Relaxed structures from a DFT study of RhCl(CO)2 adsorbed on Rh(111) precovered with 6.0 H per nm²

They can include metastable forms and reference structures, such as a clean host or a free molecule. Learned potentials proposed many of the starting structures, and made any amorphous part.

A slab (C2ClH6O2Rh65), relaxed in rev-vdW-DF2 with the first 32 atoms held:
76
Lattice="10.7803 0 0 -5.3901 9.336 0 0 0 25" pbc="T T F"
Rh 0 1.556 6
Rh 2.695 1.556 6
Rh 5.39 1.556 6
Rh 8.085 1.556 6
Rh -1.347 3.89 6
Rh 1.347 3.89 6
Rh 4.043 3.89 6
Rh 6.738 3.89 6
Rh -2.695 6.224 6
Rh 0 6.224 6
Rh 2.695 6.224 6
Rh 5.39 6.224 6
Rh -4.043 8.558 6
Rh -1.348 8.558 6
Rh 1.348 8.558 6
Rh 4.043 8.558 6
Rh 1.347 0.778 8.2
Rh 4.043 0.778 8.2
Rh 6.738 0.778 8.2
Rh 9.433 0.778 8.2
Rh 0 3.112 8.2
Rh 2.695 3.112 8.2
Rh 5.39 3.112 8.2
Rh 8.085 3.112 8.2
Rh -1.347 5.446 8.2
Rh 1.347 5.446 8.2
Rh 4.043 5.446 8.2
Rh 6.738 5.446 8.2
Rh -2.695 7.78 8.2
Rh 0 7.78 8.2
Rh 2.695 7.78 8.2
Rh 5.39 7.78 8.2
Rh -0.003 0.006 10.369
Rh 2.685 0.013 10.374
Rh 8.075 -0.001 10.379
Rh 1.364 2.325 10.405
Rh 4.034 2.333 10.355
Rh 6.724 2.328 10.362
Rh 9.429 2.33 10.377
Rh -0.002 4.667 10.37
Rh 2.684 4.676 10.37
Rh 5.373 4.669 10.358
Rh 8.081 4.668 10.355
Rh -1.355 7.021 10.374
Rh 1.34 7.024 10.399
Rh 4.032 7.006 10.369
Rh 6.732 7.01 10.36
Rh -0.018 9.335 10.371
Rh 5.39 1.58 12.477
Rh 4.04 3.877 12.542
Rh 6.699 3.903 12.537
Rh -2.717 6.195 12.513
Rh -0.038 6.221 12.543
Rh -4.056 8.559 12.534
Rh 0.003 1.548 12.582
Rh 8.031 1.556 12.573
Rh -1.383 3.925 12.586
Rh 1.338 3.891 12.57
Rh 2.679 6.242 12.584
Rh 5.408 6.205 12.57
Rh -1.386 8.48 12.629
Rh 1.332 8.558 12.622
Rh 4.018 8.553 12.568
Rh 2.677 1.578 12.729
H 9.425 0.769 13.533
H -0.027 3.131 13.538
H 8.037 3.158 13.547
H 4.049 5.439 13.537
H 1.325 5.475 13.547
H 5.382 7.763 13.538
C -1.696 8.278 14.542
Rh 4.4 0.819 14.683
C 2.589 1.672 14.711
Cl 1.248 9.241 14.965
O -2.048 7.606 15.445
O 1.9 2.003 15.606

A slab (C2ClH6O2Rh65), relaxed in rev-vdW-DF2 with the first 32 atoms held:
76
Lattice="10.7803 0 0 -5.3901 9.336 0 0 0 25" pbc="T T F"
Rh 0 1.556 6
Rh 2.695 1.556 6
Rh 5.39 1.556 6
Rh 8.085 1.556 6
Rh -1.347 3.89 6
Rh 1.347 3.89 6
Rh 4.043 3.89 6
Rh 6.738 3.89 6
Rh -2.695 6.224 6
Rh 0 6.224 6
Rh 2.695 6.224 6
Rh 5.39 6.224 6
Rh -4.043 8.558 6
Rh -1.348 8.558 6
Rh 1.348 8.558 6
Rh 4.043 8.558 6
Rh 1.347 0.778 8.2
Rh 4.043 0.778 8.2
Rh 6.738 0.778 8.2
Rh 9.433 0.778 8.2
Rh 0 3.112 8.2
Rh 2.695 3.112 8.2
Rh 5.39 3.112 8.2
Rh 8.085 3.112 8.2
Rh -1.347 5.446 8.2
Rh 1.347 5.446 8.2
Rh 4.043 5.446 8.2
Rh 6.738 5.446 8.2
Rh -2.695 7.78 8.2
Rh 0 7.78 8.2
Rh 2.695 7.78 8.2
Rh 5.39 7.78 8.2
Rh -0.001 0.005 10.366
Rh 2.683 0.012 10.377
Rh 5.37 0.003 10.373
Rh 1.365 2.323 10.405
Rh 4.031 2.335 10.363
Rh 6.719 2.328 10.361
Rh 9.429 2.331 10.371
Rh -0.002 4.669 10.369
Rh 2.687 4.674 10.361
Rh 5.377 4.67 10.367
Rh 8.08 4.671 10.351
Rh -1.355 7.02 10.371
Rh 1.338 7.027 10.399
Rh 4.038 7.007 10.362
Rh 6.732 7.009 10.367
Rh 2.68 9.334 10.377
Rh 5.398 1.558 12.5
Rh 8.049 1.574 12.541
Rh -2.689 6.191 12.53
Rh -0.028 6.217 12.543
Rh 2.704 6.232 12.549
Rh -4.063 8.571 12.537
Rh -0.014 1.556 12.583
Rh -1.389 3.902 12.556
Rh 1.351 3.896 12.575
Rh 4 3.916 12.552
Rh 6.749 3.878 12.562
Rh 5.355 6.218 12.58
Rh -1.389 8.473 12.619
Rh 4.01 8.547 12.568
Rh 1.335 8.556 12.627
Rh 2.664 1.569 12.738
H 9.412 0.78 13.533
H -0.036 3.132 13.535
H 5.38 3.148 13.511
H 6.731 5.428 13.535
H 1.348 5.474 13.54
H 5.347 7.767 13.549
C -1.709 8.236 14.534
Rh 4.375 0.767 14.695
C 2.558 1.612 14.718
Cl 1.227 9.188 14.981
O -2.06 7.535 15.416
O 1.862 1.921 15.616

A slab (C2ClH6O2Rh65), relaxed in rev-vdW-DF2 with the first 32 atoms held:
76
Lattice="10.7803 0 0 -5.3901 9.336 0 0 0 25" pbc="T T F"
Rh 0 1.556 6
Rh 2.695 1.556 6
Rh 5.39 1.556 6
Rh 8.085 1.556 6
Rh -1.347 3.89 6
Rh 1.347 3.89 6
Rh 4.043 3.89 6
Rh 6.738 3.89 6
Rh -2.695 6.224 6
Rh 0 6.224 6
Rh 2.695 6.224 6
Rh 5.39 6.224 6
Rh -4.043 8.558 6
Rh -1.348 8.558 6
Rh 1.348 8.558 6
Rh 4.043 8.558 6
Rh 1.347 0.778 8.2
Rh 4.043 0.778 8.2
Rh 6.738 0.778 8.2
Rh 9.433 0.778 8.2
Rh 0 3.112 8.2
Rh 2.695 3.112 8.2
Rh 5.39 3.112 8.2
Rh 8.085 3.112 8.2
Rh -1.347 5.446 8.2
Rh 1.347 5.446 8.2
Rh 4.043 5.446 8.2
Rh 6.738 5.446 8.2
Rh -2.695 7.78 8.2
Rh 0 7.78 8.2
Rh 2.695 7.78 8.2
Rh 5.39 7.78 8.2
Rh -0.003 0.006 10.368
Rh 2.684 0.012 10.376
Rh 8.075 0 10.378
Rh 1.362 2.323 10.404
Rh 4.035 2.331 10.352
Rh 6.726 2.33 10.365
Rh 9.429 2.332 10.379
Rh -0.006 4.668 10.371
Rh 2.684 4.677 10.362
Rh 5.377 4.669 10.358
Rh 8.082 4.67 10.363
Rh -4.047 7.008 10.359
Rh -1.358 7.021 10.383
Rh 1.337 7.028 10.39
Rh 4.034 7.008 10.368
Rh -0.02 9.334 10.371
Rh 5.386 1.579 12.472
Rh 1.354 3.905 12.547
Rh 4.025 3.882 12.54
Rh 6.686 3.896 12.542
Rh -2.746 6.213 12.538
Rh 0.017 6.218 12.542
Rh -4.058 8.558 12.535
Rh 0.005 1.546 12.582
Rh 8.029 1.553 12.57
Rh -1.369 3.9 12.618
Rh 2.651 6.226 12.553
Rh 5.398 6.203 12.573
Rh -1.384 8.487 12.641
Rh 1.335 8.544 12.618
Rh 4.017 8.55 12.568
Rh 2.675 1.578 12.734
H 9.425 0.769 13.532
H -0.008 3.129 13.545
H 8.032 3.139 13.549
H -1.359 5.446 13.538
H 4.021 5.433 13.53
H 5.378 7.764 13.539
C -1.687 8.307 14.559
Rh 4.408 0.845 14.686
C 2.58 1.662 14.715
Cl 1.258 9.261 14.954
O -2.038 7.648 15.47
O 1.877 1.967 15.609

A slab (C2ClH6O2Rh65), relaxed in rev-vdW-DF2 with the first 32 atoms held:
76
Lattice="10.7803 0 0 -5.3901 9.336 0 0 0 25" pbc="T T F"
Rh 0 1.556 6
Rh 2.695 1.556 6
Rh 5.39 1.556 6
Rh 8.085 1.556 6
Rh -1.347 3.89 6
Rh 1.347 3.89 6
Rh 4.043 3.89 6
Rh 6.738 3.89 6
Rh -2.695 6.224 6
Rh 0 6.224 6
Rh 2.695 6.224 6
Rh 5.39 6.224 6
Rh -4.043 8.558 6
Rh -1.348 8.558 6
Rh 1.348 8.558 6
Rh 4.043 8.558 6
Rh 1.347 0.778 8.2
Rh 4.043 0.778 8.2
Rh 6.738 0.778 8.2
Rh 9.433 0.778 8.2
Rh 0 3.112 8.2
Rh 2.695 3.112 8.2
Rh 5.39 3.112 8.2
Rh 8.085 3.112 8.2
Rh -1.347 5.446 8.2
Rh 1.347 5.446 8.2
Rh 4.043 5.446 8.2
Rh 6.738 5.446 8.2
Rh -2.695 7.78 8.2
Rh 0 7.78 8.2
Rh 2.695 7.78 8.2
Rh 5.39 7.78 8.2
Rh 8.079 4.662 10.345
Rh -0.007 0.025 10.395
Rh 2.687 0.002 10.372
Rh 5.387 0.005 10.361
Rh 8.076 0.017 10.389
Rh 1.341 2.333 10.372
Rh 4.043 2.334 10.36
Rh 6.732 2.343 10.382
Rh 9.416 2.329 10.356
Rh -0.008 4.664 10.367
Rh 2.676 4.656 10.406
Rh 5.399 4.654 10.402
Rh -1.362 7.004 10.357
Rh 1.344 7.004 10.364
Rh 4.036 7.002 10.367
Rh 6.727 7.003 10.353
Rh -1.37 3.929 12.435
Rh 5.379 1.561 12.536
Rh -2.715 6.213 12.535
Rh -0.047 6.241 12.543
Rh 5.389 6.235 12.545
Rh 4.048 8.548 12.548
Rh 1.305 8.56 12.543
Rh -0.027 1.546 12.6
Rh 2.698 1.58 12.567
Rh 1.304 3.873 12.618
Rh 4.025 3.86 12.56
Rh 2.675 6.224 12.613
Rh -4.083 8.52 12.576
Rh -1.324 8.533 12.579
Rh 8.066 1.5 12.677
Rh 6.699 3.911 12.727
H 1.378 0.702 13.511
H 4.048 0.787 13.542
H 4.02 5.441 13.539
H 1.325 5.502 13.547
H -2.71 7.744 13.539
H 2.68 7.78 13.54
C 7.97 1.382 14.622
Rh 8.479 3.325 14.675
C 6.582 3.937 14.711
Cl 0.143 2.901 14.783
O 7.765 0.713 15.57
O 5.844 4.156 15.603

A slab (C2ClH6O2Rh65), relaxed in rev-vdW-DF2 with the first 32 atoms held:
76
Lattice="10.7803 0 0 -5.3901 9.336 0 0 0 25" pbc="T T F"
Rh 0 1.556 6
Rh 2.695 1.556 6
Rh 5.39 1.556 6
Rh 8.085 1.556 6
Rh -1.347 3.89 6
Rh 1.347 3.89 6
Rh 4.043 3.89 6
Rh 6.738 3.89 6
Rh -2.695 6.224 6
Rh 0 6.224 6
Rh 2.695 6.224 6
Rh 5.39 6.224 6
Rh -4.043 8.558 6
Rh -1.348 8.558 6
Rh 1.348 8.558 6
Rh 4.043 8.558 6
Rh 1.347 0.778 8.2
Rh 4.043 0.778 8.2
Rh 6.738 0.778 8.2
Rh 9.433 0.778 8.2
Rh 0 3.112 8.2
Rh 2.695 3.112 8.2
Rh 5.39 3.112 8.2
Rh 8.085 3.112 8.2
Rh -1.347 5.446 8.2
Rh 1.347 5.446 8.2
Rh 4.043 5.446 8.2
Rh 6.738 5.446 8.2
Rh -2.695 7.78 8.2
Rh 0 7.78 8.2
Rh 2.695 7.78 8.2
Rh 5.39 7.78 8.2
Rh 8.085 4.662 10.349
Rh 2.694 0 10.364
Rh 5.385 0.004 10.367
Rh 8.081 0.032 10.398
Rh 10.777 0.003 10.365
Rh 1.342 2.34 10.361
Rh 4.04 2.338 10.363
Rh 6.736 2.34 10.396
Rh 9.422 2.338 10.37
Rh -0.006 4.673 10.362
Rh 2.692 4.674 10.356
Rh 5.396 4.668 10.368
Rh -4.034 7.002 10.387
Rh -1.363 6.995 10.383
Rh 1.337 7.003 10.357
Rh 4.047 7.01 10.361
Rh 0.014 1.547 12.54
Rh 2.658 1.569 12.547
Rh -1.352 3.905 12.535
Rh 4.007 3.924 12.549
Rh 6.721 3.937 12.535
Rh 2.706 6.247 12.538
Rh 5.363 6.224 12.547
Rh 1.354 8.536 12.537
Rh -1.362 8.553 12.54
Rh 5.364 1.565 12.601
Rh 1.375 3.888 12.574
Rh 0.002 6.266 12.55
Rh -4.04 8.587 12.552
Rh 4.025 8.568 12.554
Rh 8.127 1.555 12.685
Rh -2.683 6.243 12.712
H 6.644 0.708 13.52
H 4.002 0.788 13.545
H 0.022 3.143 13.52
H 5.354 3.134 13.524
H 1.363 5.478 13.531
H 5.372 7.793 13.534
C -2.34 6.426 14.646
Rh 8.054 4.439 14.717
Cl 8.399 2.091 15.036
O -2.026 7.212 15.464
C 6.666 4.67 15.963
O 5.732 4.808 16.62
